Relaxed surfaces of La2IrTa3O12 (P-31m)

Miller indices refer to the conventional cell with roughly a = 10.7 Å, c = 5.2 Å. A slab's termination, or an adsorbate's site, needn't be the most stable one. Unless it was free, the lattice is the bulk crystal's, which may come from another functional.

A (20-21) slab (6 Ir, 12 La, 72 O and 18 Ta atoms), relaxed in r2SCAN with the first 36 atoms held:
108
Lattice="10.4542 0 0 5.2271 13.9704 0 0 0 25.0448" pbc="T T F"
O 9.495 5.988 11.268
O 12.169 12.951 11.294
O 4.258 5.983 11.377
O 6.864 12.93 11.362
O 5.983 1.804 11.515
O 3.289 8.716 11.499
O 8.501 8.745 11.524
O 0.756 1.759 11.568
Ir 10.454 13.9 11.948
Ta 5.227 13.962 11.875
Ta 7.923 6.884 11.984
Ta 12.985 6.884 11.984
O 6.864 5.203 12.233
O 12.169 5.14 12.265
O 9.495 12.103 12.291
O 14.712 12.21 12.268
La 2.614 2.934 12.522
La 7.841 2.934 12.522
La 5.227 9.919 12.522
La 10.454 9.919 12.522
O 3.512 0.727 12.78
O 8.817 0.664 12.812
O 6.196 7.628 12.777
O 11.413 7.735 12.754
Ir 10.454 5.937 13.097
Ta 7.923 12.953 13.061
Ta 12.985 12.953 13.061
Ta 5.227 5.875 13.17
O 4.471 4.108 13.477
O 9.698 4.064 13.529
O 7.165 11.122 13.546
O 12.407 11.092 13.521
O 3.59 6.908 13.683
O 6.196 13.855 13.668
O 8.74 6.887 13.751
O 11.413 13.849 13.777
O 9.514 1.886 7.748
O 4.25 1.888 8.036
O 6.917 8.918 8.032
O 12.061 8.991 7.977
O 3.464 4.675 8.093
O 5.898 11.619 8.062
O 8.632 4.61 8.171
O 11.175 11.675 8.382
O 1.767 1.237 8.721
Ta 8.215 2.883 8.685
Ta 2.844 3.035 8.692
O 4.353 8.153 8.703
Ir 10.39 9.919 8.689
Ta 5.436 9.97 8.719
O 6.994 1.105 8.794
O 9.621 7.949 8.835
O 11.471 3.631 9.122
La 10.417 5.75 9.15
La 12.936 12.701 9.064
La 7.653 12.988 9.093
O 6.28 3.529 9.214
La 5.258 5.764 9.273
O 14.089 10.531 9.347
O 8.666 10.789 9.355
Ta 13.108 8.768 9.487
Ta 8.13 8.892 9.539
Ta 5.398 1.729 9.625
Ir 10.5 1.879 9.575
O 12.501 6.94 10.045
O 4.408 0.098 10.07
O 7.19 7.083 10.107
O 14.995 13.955 10.074
O 3.726 2.998 10.337
O 11.454 9.642 10.315
O 8.884 2.858 10.436
O 6.276 9.917 10.357
O 6.797 3.009 14.608
O 1.501 2.87 14.708
O 4.178 9.92 14.688
O 9.454 10.195 14.73
O 13.718 12.755 14.938
O 11.274 5.769 14.975
O 5.913 5.882 14.971
O 8.407 12.898 15
Ta 10.283 4.138 15.42
Ir 5.182 3.988 15.47
Ta 12.778 10.946 15.506
Ta 7.801 11.07 15.557
O 12.242 9.048 15.69
O 6.819 9.306 15.698
La 10.423 0.104 15.772
O 9.401 2.338 15.831
La 5.264 0.117 15.895
O 4.211 2.236 15.923
La 2.801 6.85 15.951
La 7.973 7.137 15.981
O 11.287 11.889 16.21
O 3.46 4.63 16.324
O 8.688 4.763 16.251
Ta 5.018 9.868 16.326
O 6.102 11.685 16.342
Ta 2.383 2.833 16.352
Ta 7.467 2.984 16.36
Ir 10.518 9.919 16.356
O 9.733 8.162 16.663
O 7.049 1.257 16.874
O 1.763 1.192 16.952
O 11.431 3.979 17.009
O 4.556 8.219 16.983
O 13.991 10.919 17.013
O 8.848 10.847 17.068
O 6.168 3.981 17.297

A (20-21) slab (6 Ir, 12 La, 72 O and 18 Ta atoms), relaxed in r2SCAN with the first 36 atoms held:
108
Lattice="10.4542 0 0 5.2271 13.9704 0 0 0 27.4164" pbc="T T F"
O 1.637 3.011 12.547
O 6.942 3.032 12.48
O 9.495 10.04 12.453
O 4.258 10.034 12.563
O 5.983 5.855 12.701
O 8.501 12.797 12.71
O 13.743 12.767 12.685
O 11.21 5.81 12.754
Ir 5.227 3.982 13.134
Ta 10.454 4.043 13.061
Ta 7.923 10.936 13.17
Ta 12.985 10.936 13.17
O 6.864 9.255 13.418
O 4.268 2.184 13.477
O 9.485 2.291 13.454
O 12.169 9.191 13.45
La 0 0 13.708
La 5.227 0 13.708
La 2.614 6.985 13.708
La 7.841 6.985 13.708
O 11.413 11.787 13.94
O 8.817 4.716 13.998
O 3.512 4.779 13.966
O 6.196 11.68 13.963
Ta 2.696 3.035 14.246
Ta 7.758 3.035 14.246
Ir 10.454 9.989 14.283
Ta 5.227 9.927 14.356
O 1.938 1.203 14.732
O 7.18 1.173 14.707
O 9.698 8.115 14.715
O 4.471 8.16 14.663
O 11.423 3.936 14.854
O 8.74 10.938 14.937
O 14.044 10.96 14.869
O 6.186 3.931 14.963
O 9.704 0.169 7.568
O 9.472 6.035 8.945
O 6.747 13.084 9.114
Ta 10.315 0.14 9.186
O 4.246 5.926 9.237
O 3.464 8.708 9.272
O 8.651 8.784 9.43
O 11.766 12.446 9.444
O 10.862 1.959 9.473
O 9.182 12.093 9.733
O 12.195 5.32 9.892
Ta 2.824 7.075 9.894
Ta 8.192 7.065 9.884
O 14.696 12.182 9.902
O 7.015 5.06 10.045
Ir 10.238 13.593 10.145
O 8.602 0.618 10.241
La 10.47 10.044 10.232
La 2.273 3.012 10.255
O 6.271 7.542 10.331
O 11.46 7.787 10.289
La 8.126 2.899 10.396
La 5.188 9.814 10.413
O 3.398 0.794 10.543
Ir 10.503 6.031 10.748
Ta 13.118 12.809 10.715
Ta 5.394 5.697 10.807
Ta 7.613 13.068 10.817
O 4.416 4.071 11.227
O 9.797 4.127 11.237
O 12.513 10.932 11.306
O 7.062 11.149 11.34
O 6.298 0.108 11.432
O 3.719 7.021 11.529
O 6.089 13.9 11.523
O 8.871 6.959 11.624
O 6.81 7.012 15.793
O 9.593 0.071 15.894
O 11.963 6.949 15.888
O 9.383 13.862 15.984
O 8.619 2.821 16.077
O 3.168 3.039 16.11
O 5.885 9.843 16.18
O 11.265 9.9 16.189
Ta 8.069 0.903 16.599
Ta 10.287 8.273 16.609
Ta 2.563 1.162 16.701
Ir 5.178 7.939 16.668
O 12.283 13.176 16.874
La 10.493 4.157 17.004
La 7.556 11.071 17.02
O 4.221 6.184 17.128
O 9.41 6.428 17.085
La 5.211 3.926 17.184
La 13.408 10.958 17.162
O 7.079 13.352 17.176
Ir 5.443 0.378 17.271
O 8.666 8.911 17.372
O 0.986 1.788 17.515
Ta 7.489 6.905 17.532
Ta 12.857 6.896 17.523
O 3.486 8.651 17.524
O 6.499 1.878 17.683
O 4.819 12.012 17.944
O 3.915 1.525 17.973
O 7.03 5.186 17.987
O 12.217 5.263 18.145
O 11.435 8.045 18.179
Ta 5.366 13.83 18.231
O 8.934 0.886 18.302
O 6.209 7.936 18.471
O 5.978 13.802 19.849

A (11-21) slab (6 Ir, 12 La, 72 O and 18 Ta atoms), relaxed in r2SCAN with the first 36 atoms held:
108
Lattice="11.7299 0 0 -2.2458 11.5129 0 0 0 25.5393" pbc="T T F"
O 10.326 5.361 11.548
O 3.285 11.161 11.548
O 3.424 1.516 11.747
O 0.833 3.651 11.747
O 8.124 7.359 11.693
O 5.667 9.383 11.693
La 7.071 1.464 11.813
Ta 10.533 3.444 11.813
Ir 8.278 5.302 11.813
La 0.083 7.221 11.813
Ir 3.619 9.14 11.813
Ta 1.364 10.998 11.813
O 10.719 1.413 11.879
O 6.229 5.059 11.933
O 3.773 7.083 11.933
O -0.666 10.791 11.879
O 8.612 3.28 12.078
O 1.571 9.081 12.078
O 3.173 3.852 13.364
O 7.904 9.595 13.402
O 5.531 2.152 13.515
O 1.053 5.84 13.515
O 8.113 0.069 13.59
Ta 8.278 7.6 13.618
O -1.486 7.977 13.59
Ta 5.875 9.58 13.618
La 0 0 13.677
Ta 3.609 1.933 13.736
Ta 1.206 3.913 13.736
La 4.742 5.756 13.677
O 10.97 3.536 13.765
O 8.431 5.673 13.84
O 3.954 9.361 13.84
O 1.371 11.444 13.765
O 1.58 1.918 13.953
O 6.311 7.661 13.991
O 7.373 2.14 7.198
O 0.689 7.647 7.198
O 3.88 2.118 8.144
O 1.336 4.214 8.144
O 5.971 4.171 8.142
O 2.95 6.659 8.142
O 5.869 0.197 8.205
O 9.802 1.481 8.156
La 9.292 3.979 8.196
O -0.93 5.798 8.205
O -0.423 9.904 8.156
La 2.126 9.882 8.196
Ir 7.924 0.68 8.351
Ta 5.707 2.204 8.352
Ta 1.071 6.024 8.352
Ir -0.849 7.908 8.351
O 8.948 7.879 8.516
O 6.02 10.291 8.516
O 0.793 0.963 9.589
O 5.521 6.702 9.581
La 7.166 8.699 9.575
La 2.35 2.852 9.784
O 7.937 4.854 9.848
O 3.244 8.72 9.848
Ta 10.505 0.987 9.883
O 10.596 3.061 9.907
Ta -1.042 10.5 9.883
O 0.975 10.986 9.907
Ta 5.953 4.816 9.957
Ta 3.588 6.765 9.957
O 8.727 10.594 9.966
O 5.816 2.736 10.206
O 3.958 4.805 10.216
O 1.572 6.232 10.206
O 8.682 0.529 10.307
O -1.143 8.622 10.307
O 10.155 0.792 15.332
O 7.914 2.438 15.305
O 5.591 4.344 15.325
O 3.193 6.319 15.325
O 0.878 8.234 15.305
O -1.167 10.119 15.332
Ta 8.068 0.522 15.573
Ir 5.873 2.337 15.578
La 9.347 4.317 15.634
Ir 1.169 6.211 15.578
O 8.633 7.875 15.648
Ta -1.032 8.019 15.573
La 2.448 10.001 15.634
O 6.076 9.981 15.648
O 3.837 2.115 15.71
O 1.342 4.171 15.71
O 6.174 0.326 15.844
O -0.862 6.122 15.844
O 0.816 0.99 16.523
La 6.695 8.127 16.846
O 7.579 5.254 17.044
O 3.705 8.445 17.044
Ta 10.613 1.07 17.175
La 2.289 2.779 17.19
Ta 5.85 4.53 17.174
Ta 3.326 6.61 17.174
Ta -0.981 10.622 17.175
O 8.756 0.565 17.395
O -1.122 8.702 17.395
O 10.663 2.858 17.463
O 0.763 11.013 17.463
O 6.064 2.737 17.646
O 3.799 4.611 17.604
O 1.525 6.475 17.646
O 5.347 6.491 17.691
O 9.173 11.135 18.26

A (10-11) slab (6 Ir, 12 La, 72 O and 18 Ta atoms), relaxed in r2SCAN with the first 40 atoms held:
108
Lattice="10.4542 0 0 5.2271 10.5009 0 0 0 29.0778" pbc="T T F"
O 5.983 5.861 12.05
O 11.21 5.802 12.085
O 1.938 0.8 12.44
O 7.18 0.781 12.407
Ta 2.696 2.69 12.583
Ta 7.758 2.69 12.583
O 3.512 4.429 12.891
O 8.817 4.359 12.9
O 9.495 9.895 13.189
O 14.712 9.854 13.291
La 7.841 6.598 13.372
La 13.068 6.598 13.372
O 11.423 3.342 13.453
O 6.186 3.301 13.554
O 6.864 8.837 13.843
O 12.169 8.767 13.852
Ta 2.696 0.005 14.16
Ta 7.758 0.005 14.16
O 3.274 1.915 14.337
O 8.516 1.895 14.303
O 9.698 7.335 14.694
O 4.471 7.394 14.659
Ta 5.227 9.164 14.949
Ir 10.454 9.247 14.901
O 0.969 0.448 15.153
O 6.186 0.556 15.167
O 6.942 5.963 15.5
O 12.091 5.92 15.557
La 5.227 2.695 15.665
La 10.454 2.695 15.665
O 8.74 9.929 15.83
O 14.044 9.971 15.773
O 4.268 4.834 16.163
O 9.485 4.942 16.177
Ir 5.227 6.645 16.429
Ta 10.454 6.727 16.381
O 5.983 8.556 16.636
O 11.21 8.497 16.671
O 1.938 3.495 17.027
O 7.18 3.476 16.993
O 12.677 8.81 7.826
O 7.475 8.865 7.77
O 3.216 1.681 7.87
O 8.346 1.76 7.915
Ta 2.422 0.111 8.483
Ta 7.629 0.125 8.494
O 9.666 7.168 8.494
O 4.311 7.126 8.704
La 7.926 3.829 8.95
O 6.013 0.656 9.08
O 12.287 5.841 9.101
O 0.861 0.695 9.166
La 2.959 3.614 9.159
O 7.017 6.149 9.151
Ta 12.996 7.594 9.335
Ta 8.118 7.738 9.338
O 4.764 4.692 9.933
O 8.551 9.803 9.91
O 13.708 9.966 9.98
O 9.734 4.608 10.059
Ir 10.581 6.491 10.207
Ta 5.302 6.634 10.326
O 6.306 8.245 10.494
O 11.526 8.287 10.46
O 6.937 3.283 10.881
O 1.61 3.235 10.968
O 14.046 7.243 11.08
O 8.895 7.275 11.076
La 10.553 10.314 11.221
O 4.127 2.195 11.32
La 5.262 10.437 11.29
O 9.455 2.285 11.543
Ir 5.227 3.948 11.813
Ta 10.452 4.043 11.856
Ta 2.676 5.258 17.189
Ta 7.77 5.346 17.171
O 3.532 7.047 17.508
O 8.844 7.013 17.556
O 9.495 2.09 17.832
O 4.42 2.309 17.908
O 6.1 5.801 18.024
O 11.396 5.997 18.009
La 13.396 9.274 18.051
La 7.482 9.299 18.261
O 6.978 0.875 18.509
O 1.832 1.172 18.603
O 15.48 10.168 18.799
Ta 7.623 2.662 18.862
O 8.422 4.671 18.94
O 3.251 4.717 19.018
Ta 2.893 2.723 19.057
O 9.61 10.053 19.177
Ta 10.468 1.552 19.499
Ir 5.279 1.423 19.589
O 6.335 7.809 19.623
O 12.098 8.413 19.72
O 11.485 3.243 19.835
O 6.137 3.308 19.875
La 10.308 5.543 19.948
La 5.24 5.842 20.157
O 8.849 2.367 20.272
Ta 10.645 9.187 20.493
O 3.647 2.134 20.628
Ir 5.214 9.114 20.58
O 9.822 7.567 21.039
O 10.517 0.467 21.086
O 5.909 0.299 21.294
O 4.77 7.565 21.516
